Relaxed structures: P42/mnm GeO2(110) on I-42d CdSnP2(100)

4 cells of GeO2(110) on 1 of CdSnP2(100), with [1-10] along [010]; the film is strained by +0.5% and −5.0% in the plane and −0.1% along its normal. The learned potential PET-MAD placed the film on the substrate, for up to three pairs of terminations. DFT then relaxed up to 6 Å on each side of the interface, with the rest of the substrate held and the rest of the film rigid, and the same atoms of each slab alone.

The interface (16 Cd, 48 Ge, 96 O, 32 P and 16 Sn atoms), relaxed in r2SCAN+rVV10:
208
Lattice="5.9115 0 0 0 11.5636 0 0 0 56" pbc="T T F"
P 3.879 8.161 6.778
P 2.323 9.686 6.856
Sn 3.438 0.091 8.238
Sn 0.063 8.886 8.247
Cd 3.311 6.327 8.457
Cd 5.4 2.183 8.651
P 1.642 1.321 9.646
P 4.406 4.334 9.675
P 1.308 7.211 9.704
P 4.55 10.14 9.913
Sn 2.901 2.884 11.173
Sn 5.895 5.75 11.21
Cd 2.915 8.645 11.185
Cd 0.101 0.061 11.282
P 1.478 4.336 12.638
P 4.387 1.445 12.684
P 4.48 7.227 12.684
P 1.478 10.118 12.731
Sn 2.956 0 14.162
Cd 0 2.891 14.162
Cd 2.956 5.782 14.162
Sn 0 8.673 14.162
P 1.524 1.445 15.64
P 1.431 7.227 15.64
P 4.434 10.118 15.594
P 4.434 4.336 15.687
Cd 0 0 17.118
Sn 2.956 2.891 17.118
Sn 0 5.782 17.118
Cd 2.956 8.673 17.118
P 1.478 4.336 18.549
P 4.387 1.445 18.596
P 4.48 7.227 18.596
P 1.478 10.118 18.642
Sn 2.956 0 20.074
Cd 0 2.891 20.074
Cd 2.956 5.782 20.074
Sn 0 8.673 20.074
P 4.434 10.118 21.505
P 1.524 1.445 21.552
P 4.434 4.336 21.598
P 1.431 7.227 21.552
Cd 0 0 23.03
Sn 2.956 2.891 23.03
Sn 0 5.782 23.03
Cd 2.956 8.673 23.03
P 4.387 1.445 24.507
P 1.478 4.336 24.461
P 4.48 7.227 24.507
P 1.478 10.118 24.554
Cd 2.776 5.942 25.866
Cd 0.106 2.779 25.968
Sn 0.001 8.718 26.041
Sn 3.057 11.464 26.02
P 4.292 4.314 27.032
P 1.59 1.293 27.463
P 1.305 7.176 27.514
P 4.47 10.088 27.69
Sn 5.161 6.074 28.628
Sn 2.923 3.027 28.672
Cd 3.018 8.267 29.061
Cd 0.19 0.076 29.214
P 0.693 4.199 29.633
P 5.042 2.451 30.018
O 1.385 4.855 30.92
O 1.474 11.074 31.031
O 1.568 8.14 31.113
O 1.571 2.313 31.251
Ge 4.536 8.199 31.437
O 3.326 6.541 32.051
O 5.673 6.606 32.14
Ge 1.553 9.627 32.232
O 5.639 9.614 32.245
O 3.371 9.666 32.175
O 3.422 0.849 32.253
Ge 1.586 0.856 32.32
O 3.404 3.849 32.295
Ge 4.571 2.352 32.401
Ge 1.564 6.815 32.438
O 5.677 0.835 32.504
Ge 1.587 3.721 32.452
O 5.676 3.856 32.565
Ge 4.508 5.297 32.64
Ge 4.511 10.978 32.661
O 1.605 5.289 33.555
O 1.571 8.183 33.617
O 1.616 10.999 33.59
O 1.63 2.322 33.676
O 4.469 2.342 34.323
O 4.468 5.278 34.394
O 4.489 8.123 34.353
O 4.471 11.002 34.408
O 0.392 0.901 35.526
Ge 1.553 2.345 35.541
O 0.394 3.808 35.507
O 2.698 3.811 35.544
O 0.397 6.679 35.524
Ge 4.496 6.757 35.549
Ge 1.543 8.143 35.53
Ge 4.496 9.508 35.542
O 0.394 9.59 35.539
Ge 1.552 11.016 35.532
O 2.701 0.898 35.57
Ge 4.502 0.904 35.606
Ge 4.502 3.794 35.593
Ge 1.549 5.256 35.56
O 2.686 6.688 35.561
O 2.691 9.581 35.577
O 4.504 2.351 36.784
O 4.504 5.242 36.784
O 4.504 8.133 36.784
O 4.504 11.024 36.784
O 1.55 2.351 37.453
O 1.55 5.242 37.453
O 1.55 8.133 37.453
O 1.55 11.023 37.453
Ge 1.549 0.906 38.673
O 3.353 0.902 38.674
O 5.657 0.91 38.67
Ge 4.505 2.35 38.673
Ge 1.549 3.796 38.673
O 3.353 3.793 38.674
O 5.657 3.801 38.67
Ge 4.505 5.241 38.673
Ge 1.549 6.687 38.673
O 3.353 6.684 38.674
O 5.657 6.692 38.67
Ge 4.505 8.132 38.673
Ge 1.549 9.578 38.673
O 3.353 9.575 38.674
O 5.657 9.582 38.67
Ge 4.505 11.023 38.673
O 1.548 2.351 39.892
O 1.548 5.242 39.892
O 1.548 8.133 39.892
O 1.548 11.024 39.892
O 4.506 2.351 40.562
O 4.506 5.242 40.562
O 4.506 8.133 40.562
O 4.506 11.023 40.562
O 0.397 0.902 41.782
O 2.701 0.91 41.779
Ge 4.505 0.906 41.782
Ge 1.55 2.35 41.782
O 0.397 3.793 41.782
O 2.701 3.801 41.779
Ge 4.505 3.796 41.782
Ge 1.55 5.241 41.782
O 0.397 6.684 41.782
O 2.701 6.692 41.779
Ge 4.505 6.687 41.782
Ge 1.55 8.132 41.782
O 0.397 9.575 41.782
O 2.701 9.582 41.779
Ge 4.505 9.578 41.782
Ge 1.55 11.023 41.782
O 4.504 2.351 43.001
O 4.504 5.242 43.001
O 4.504 8.133 43.001
O 4.504 11.024 43.001
O 1.55 2.351 43.67
O 1.55 5.242 43.67
O 1.55 8.133 43.67
O 1.55 11.023 43.67
Ge 1.548 0.904 44.824
Ge 1.548 3.795 44.824
Ge 1.548 6.686 44.824
Ge 1.548 9.577 44.824
O 3.34 0.905 44.898
O 5.667 0.905 44.892
O 3.34 3.796 44.898
O 5.667 3.796 44.892
O 3.34 6.687 44.898
O 5.667 6.687 44.892
O 3.34 9.578 44.898
O 5.667 9.578 44.892
Ge 4.504 2.35 44.965
Ge 4.504 5.24 44.965
Ge 4.504 8.131 44.965
Ge 4.504 11.022 44.965
O 1.545 2.35 46.074
O 1.545 5.241 46.074
O 1.545 8.132 46.074
O 1.545 11.023 46.074
O 4.507 2.349 46.827
O 4.507 5.24 46.827
O 4.507 8.131 46.827
O 4.507 11.021 46.827
Ge 1.549 2.349 47.847
Ge 1.549 5.24 47.847
Ge 1.549 8.131 47.847
Ge 1.549 11.022 47.847
O 0.445 0.905 48.173
O 2.654 0.905 48.162
Ge 4.505 0.906 48.227
O 0.445 3.796 48.173
O 2.654 3.796 48.162
Ge 4.505 3.797 48.227
O 0.445 6.687 48.173
O 2.654 6.687 48.162
Ge 4.505 6.687 48.227
O 0.445 9.578 48.173
O 2.654 9.578 48.162
Ge 4.505 9.578 48.227
O 4.502 2.351 49.293
O 4.502 5.242 49.293
O 4.502 8.133 49.293
O 4.502 11.024 49.293

The strained slab of P42/mnm GeO2(110) alone (48 Ge and 96 O atoms), relaxed in r2SCAN+rVV10:
144
Lattice="5.9115 0 0 0 11.5636 0 0 0 32" pbc="T T F"
O 1.613 2.065 6.927
O 1.614 4.953 6.923
O 1.615 7.847 6.922
O 1.615 10.733 6.924
Ge 1.613 0.616 7.98
Ge 1.613 3.51 7.985
Ge 1.613 6.4 7.979
Ge 1.613 9.289 7.985
O 3.46 0.618 8.071
O 5.678 0.618 8.073
O 3.46 3.509 8.072
O 5.678 3.509 8.073
O 3.46 6.4 8.071
O 5.678 6.4 8.073
O 3.46 9.29 8.07
O 5.678 9.29 8.073
Ge 4.569 2.063 8.38
Ge 4.569 4.955 8.379
Ge 4.569 7.845 8.379
Ge 4.569 10.736 8.379
O 1.616 2.058 9.394
O 1.617 4.961 9.396
O 1.616 7.838 9.397
O 1.615 10.739 9.396
O 4.569 2.064 10.152
O 4.568 4.955 10.152
O 4.567 7.845 10.152
O 4.569 10.737 10.152
O 0.451 0.622 11.331
O 2.777 0.622 11.329
Ge 1.615 2.068 11.251
O 0.45 3.513 11.334
O 2.779 3.513 11.332
Ge 1.615 4.957 11.251
O 0.45 6.402 11.33
O 2.778 6.403 11.328
Ge 1.614 7.848 11.252
O 0.45 9.294 11.336
O 2.778 9.293 11.334
Ge 1.614 10.739 11.252
Ge 4.57 0.619 11.401
Ge 4.57 3.51 11.401
Ge 4.57 6.401 11.401
Ge 4.57 9.291 11.401
O 4.569 2.064 12.557
O 4.569 4.955 12.557
O 4.569 7.846 12.557
O 4.569 10.737 12.557
O 1.615 2.064 13.226
O 1.615 4.955 13.226
O 1.615 7.846 13.226
O 1.615 10.736 13.226
Ge 1.615 0.619 14.446
O 3.418 0.615 14.446
O 5.723 0.623 14.443
Ge 4.571 2.063 14.446
Ge 1.615 3.509 14.446
O 3.418 3.506 14.446
O 5.723 3.514 14.443
Ge 4.571 4.954 14.446
Ge 1.615 6.4 14.446
O 3.418 6.397 14.446
O 5.723 6.405 14.443
Ge 4.571 7.845 14.446
Ge 1.615 9.291 14.446
O 3.418 9.288 14.446
O 5.723 9.295 14.443
Ge 4.571 10.736 14.446
O 1.614 2.064 15.665
O 1.614 4.955 15.665
O 1.614 7.846 15.665
O 1.614 10.737 15.665
O 4.571 2.064 16.334
O 4.571 4.955 16.334
O 4.571 7.846 16.334
O 4.571 10.736 16.334
O 0.463 0.615 17.555
O 2.767 0.623 17.551
Ge 4.571 0.619 17.555
Ge 1.615 2.063 17.555
O 0.463 3.506 17.555
O 2.767 3.514 17.551
Ge 4.571 3.509 17.555
Ge 1.615 4.954 17.555
O 0.463 6.397 17.555
O 2.767 6.405 17.551
Ge 4.571 6.4 17.555
Ge 1.615 7.845 17.555
O 0.463 9.288 17.555
O 2.767 9.295 17.551
Ge 4.571 9.291 17.555
Ge 1.615 10.736 17.555
O 4.569 2.064 18.774
O 4.569 4.955 18.774
O 4.569 7.846 18.774
O 4.569 10.737 18.774
O 1.615 2.064 19.443
O 1.615 4.955 19.443
O 1.615 7.846 19.443
O 1.615 10.736 19.443
Ge 1.613 0.617 20.596
Ge 1.613 3.508 20.596
Ge 1.613 6.399 20.596
Ge 1.613 9.29 20.596
O 3.405 0.618 20.671
O 5.732 0.618 20.665
Ge 4.569 2.063 20.738
O 3.405 3.509 20.671
O 5.732 3.509 20.665
Ge 4.569 4.954 20.738
O 3.405 6.4 20.671
O 5.732 6.4 20.665
Ge 4.569 7.844 20.738
O 3.405 9.291 20.671
O 5.732 9.291 20.665
Ge 4.569 10.735 20.738
O 1.611 2.063 21.846
O 1.611 4.954 21.846
O 1.611 7.845 21.846
O 1.611 10.736 21.846
O 4.573 2.062 22.6
O 4.573 4.953 22.6
O 4.573 7.844 22.6
O 4.573 10.735 22.6
Ge 1.614 2.062 23.62
Ge 1.614 4.953 23.62
Ge 1.614 7.844 23.62
Ge 1.614 10.735 23.62
O 0.511 0.618 23.946
O 2.72 0.618 23.935
O 0.511 3.509 23.946
O 2.72 3.509 23.935
O 0.511 6.4 23.946
O 2.72 6.4 23.935
O 0.511 9.291 23.946
O 2.72 9.291 23.935
Ge 4.571 0.619 24
Ge 4.571 3.51 24
Ge 4.571 6.4 24
Ge 4.571 9.291 24
O 4.567 2.064 25.066
O 4.567 4.955 25.066
O 4.567 7.846 25.066
O 4.567 10.737 25.066
